Relaxed crystal structures

Na3CuFe4O8 (P1), relaxed in r2SCAN:
{"group": "P1", "cell": {"a": 6.895, "b": 5.312, "c": 5.602, "alpha": 89.32, "beta": 89.79, "gamma": 90.35}, "sites": [["Na", "1a", 0.13, 0.495, 0.42], ["Na", "1a", 0.8698, 0.9956, 0.5727], ["Na", "1a", 0.6059, 0.9885, 0.0685], ["Cu", "1a", 0.3739, 0.4817, 0.9468], ["Fe", "1a", 0.1257, 0.0048, 0.0627], ["Fe", "1a", 0.8662, 0.5078, 0.9227], ["Fe", "1a", 0.3662, -0.0002, 0.5791], ["Fe", "1a", 0.6136, 0.5056, 0.4297], ["O", "1a", 0.1002, 0.3565, 0.0245], ["O", "1a", 0.9001, 0.8518, 0.9555], ["O", "1a", 0.4084, 0.3464, 0.5911], ["O", "1a", 0.582, 0.8502, 0.449], ["O", "1a", 0.1543, 0.9367, 0.3854], ["O", "1a", 0.8371, 0.429, 0.6022], ["O", "1a", 0.3286, 0.8661, 0.8857], ["O", "1a", 0.6365, 0.425, 0.1005]]}

Pb2CuFeO4 (C2/c), relaxed in r2SCAN:
{"group": "I2/a", "cell": {"a": 14.915, "b": 5.561, "c": 5.651, "beta": 95.86}, "sites": [["Pb", "8f", 0.123, 0.991, 0.4965], ["Cu", "4e", 0.25, 0.9795, 0], ["Fe", "4a", 0, 0, 0], ["O", "8f", 0.1336, 0.9575, 0.0609], ["O", "8f", 0.0068, 0.3146, 0.1887]]}

La2CuTiO6 (P21/c), relaxed in r2SCAN:
{"group": "P2_1/c", "cell": {"a": 8.236, "b": 5.467, "c": 5.465, "beta": 89.79}, "sites": [["La", "4e", 0.231, 0.9897, 0.5314], ["Cu", "2a", 0, 0, 0], ["Ti", "2b", 0.5, 0, 0], ["O", "4e", 0.2752, 0.0866, 0.9861], ["O", "4e", 0.0342, 0.7161, 0.784], ["O", "4e", 0.4486, 0.722, 0.7787]]}

La2CuTiO6 (P21/m), relaxed in r2SCAN:
{"group": "P2_1/m", "cell": {"a": 5.797, "b": 7.681, "c": 5.604, "beta": 85.21}, "sites": [["La", "2e", 0.0447, 0.25, 0.9867], ["La", "2e", 0.5674, 0.25, 0.5046], ["Cu", "2c", 0, 0, 0.5], ["Ti", "2b", 0.5, 0, 0], ["O", "2e", 0.481, 0.25, 0.0836], ["O", "2e", 0.9818, 0.25, 0.416], ["O", "4f", 0.3216, 0.0441, 0.732], ["O", "4f", 0.7919, 0.0422, 0.7985]]}

La2CuTiO6 (P-1), relaxed in r2SCAN:
{"group": "P-1", "cell": {"a": 5.739, "b": 7.683, "c": 5.621, "alpha": 89.73, "beta": 85.76, "gamma": 89.51}, "sites": [["La", "2i", 0.0437, 0.2501, 0.9879], ["La", "2i", 0.548, 0.2492, 0.5003], ["Cu", "1b", 0, 0, 0.5], ["Cu", "1e", 0.5, 0.5, 0], ["Ti", "1d", 0.5, 0, 0], ["Ti", "1g", 0, 0.5, 0.5], ["O", "2i", 0.4793, 0.2492, 0.0774], ["O", "2i", 0.9759, 0.2511, 0.419], ["O", "2i", 0.3184, 0.0412, 0.7288], ["O", "2i", 0.2681, 0.453, 0.6822], ["O", "2i", 0.7939, 0.0399, 0.7976], ["O", "2i", 0.7957, 0.4596, 0.7915]]}
